Relaxed structures from a DFT study of the aqueous cleavage of the In-O bond of In(OH)2(H2O)-OIn(OH)2(H2O) (a cluster model of In2O3) by H2PO4⁻; 3 further explicit waters

They can include metastable forms and fragments. Learned potentials proposed many of the starting structures.

The reactants' complex (16 H, 2 In, 14 O and 1 P atoms, charge -1, singlet), relaxed in B3LYP-D4 in a continuum of water:
33
pbc="F F F"
O -2.8 0.201 -2.958
In -1.812 0.04 -1.168
O -1.645 1.764 -0.025
O -2.538 -1.585 -0.081
O 0.207 -0.53 -1.381
In 1.248 -1.638 0.054
O 2.904 -0.171 0.269
O -0.45 -3.126 -0.04
O 2.51 -3.237 -0.142
O 2.514 3.83 -1.898
P 1.659 2.722 -1.33
O 0.208 3.404 -1.063
O 2.158 2.221 0.05
O 1.451 1.538 -2.28
O 0.28 1.622 1.864
O -1.954 -1.637 2.521
O 0.56 -0.949 1.983
H -2.645 1.083 -3.329
H -2.5 2.205 0.101
H -3.38 -1.92 -0.425
H 3.62 -0.332 -0.366
H 2.614 0.824 0.144
H -1.334 -2.632 -0.058
H 3.428 -2.934 -0.071
H 1.009 1.904 1.246
H -0.483 2.781 -0.696
H -0.481 -3.724 0.725
H 0.738 0.274 -1.721
H -0.523 1.685 1.285
H -2.306 -1.574 1.591
H -2.377 -0.914 3.009
H -0.365 -1.262 2.214
H 0.486 0.071 1.977

The products' complex (16 H, 2 In, 14 O and 1 P atoms, charge -1, singlet), relaxed in B3LYP-D4 in a continuum of water:
33
pbc="F F F"
O 0.184 1.015 2.973
In 1.262 -0.582 2.123
O 2.222 0.985 0.867
O 2.405 -1.263 3.688
O -0.575 -1.696 1.746
In -1.328 1.035 -0.559
O -2.386 -0.171 0.771
O -0.833 2.408 1.121
O -2.417 2.272 -1.8
O 0.818 0.331 -3.64
P 0.768 -0.069 -2.18
O -0.635 -0.688 -1.79
O 1.916 -0.993 -1.778
O 0.751 1.221 -1.236
O -0.497 -3.067 -0.549
O 2.188 -1.856 0.564
O -1.29 1.985 -4.301
H -0.515 0.686 3.559
H 2.223 1.845 1.319
H 2.984 -1.976 3.378
H -0.495 -2.322 0.97
H -1.331 -1.068 1.45
H -0.179 3.082 0.878
H 1.676 1.12 0.013
H -3.356 2.031 -1.764
H 2.056 -1.486 -0.404
H -0.417 1.861 1.906
H -1.32 -3.549 -0.717
H -2.831 0.383 1.431
H -0.575 -2.22 -1.071
H 1.79 -2.742 0.555
H -1.736 2.099 -3.426
H -0.526 1.39 -4.099

An intermediate (16 H, 2 In, 14 O and 1 P atoms, charge -1, singlet), relaxed in B3LYP-D4 in a continuum of water:
33
pbc="F F F"
O 1.282 0.196 3.16
In 1.889 -1.383 1.878
O 2.848 0.202 0.666
O 2.851 -2.613 3.213
O -0.102 -1.598 1.153
In -1.006 0.042 0
O -1.746 1.955 -0.927
O -0.576 1.273 1.804
O -2.989 -0.526 0.381
O 0.839 0.311 -3.515
P 0.792 -0.444 -2.192
O -0.648 -1.007 -1.905
O 1.856 -1.542 -2.115
O 0.958 0.56 -0.966
O -4.4 1.513 -0.507
O 2.583 -2.576 0.09
O -1.013 2.199 -3.484
H 0.943 -0.153 3.998
H 2.968 1.018 1.179
H 3.258 -3.352 2.736
H -0.176 -2.407 0.623
H -1.492 2.063 -1.89
H -0.317 2.183 1.591
H 2.131 0.414 -0.053
H -3.08 -0.824 1.298
H 2.259 -2.164 -0.804
H 0.178 0.872 2.4
H -4.756 2.043 0.222
H -2.736 1.968 -0.88
H -3.986 0.705 -0.075
H 2.247 -3.486 0.108
H -0.283 1.509 -3.547
H -0.577 3.05 -3.641

An intermediate (16 H, 2 In, 14 O and 1 P atoms, charge -1, singlet), relaxed in B3LYP-D4 in a continuum of water:
33
pbc="F F F"
O -0.624 0.254 3.357
In 0.99 -0.913 2.271
O 2.138 0.816 2.085
O 1.319 -2.177 3.86
O -0.561 -1.482 0.945
In -1.624 0.066 -0.189
O -2.581 1.762 -1.408
O -2.442 0.745 1.601
O -2.382 -1.364 -1.484
O 1.519 1.562 -2.653
P 1.471 0.844 -1.321
O 0.137 1.123 -0.581
O 1.762 -0.656 -1.422
O 2.591 1.502 -0.377
O -0.941 2.306 -3.429
O 2.397 -1.87 0.763
O -0.012 -2.73 -1.716
H -1.029 -0.259 4.074
H 1.697 1.553 2.535
H 1.937 -2.875 3.594
H -0.247 -2.137 0.294
H -1.989 1.987 -2.19
H -2.717 1.671 1.534
H 2.445 1.247 0.602
H -2.761 -0.929 -2.262
H 3.331 -1.701 0.968
H -1.383 0.488 2.707
H -0.011 2.06 -3.153
H -3.446 1.529 -1.781
H -0.905 3.252 -3.635
H 2.209 -1.402 -0.125
H -0.902 -2.304 -1.77
H 0.613 -1.966 -1.691

An intermediate (16 H, 2 In, 14 O and 1 P atoms, charge -1, singlet), relaxed in B3LYP-D4 in a continuum of water:
33
pbc="F F F"
O 2.014 1.692 2.524
In 2.278 -0.158 1.233
O 2.436 1.099 -0.434
O 3.669 -1.059 2.432
O 0.175 -0.456 1.448
In -1.127 0.997 0.49
O -2.62 2.212 -0.334
O -0.374 2.335 1.917
O -2.649 -0.618 0.455
O 1.093 0.096 -3.554
P 0.049 -0.343 -2.557
O -1.384 -0.324 -3.044
O 0.413 -1.67 -1.861
O 0.107 0.813 -1.345
O -3.704 0.257 -1.847
O 2.408 -1.842 -0.253
O -1.029 -2.67 0.084
H 1.059 2.032 2.33
H 2.592 2.014 -0.157
H 3.793 -0.525 3.231
H -0.075 -1.357 1.165
H -2.226 3.023 -0.688
H -0.581 3.253 1.684
H 1.097 0.989 -1.037
H -2.179 -1.49 0.318
H 1.635 -1.782 -0.922
H 2.05 1.5 3.475
H -3.183 -0.455 -0.376
H -3.447 1.12 -1.429
H -2.872 0.007 -2.334
H 2.347 -2.719 0.157
H -1.241 -3.606 -0.039
H -0.527 -2.365 -0.731
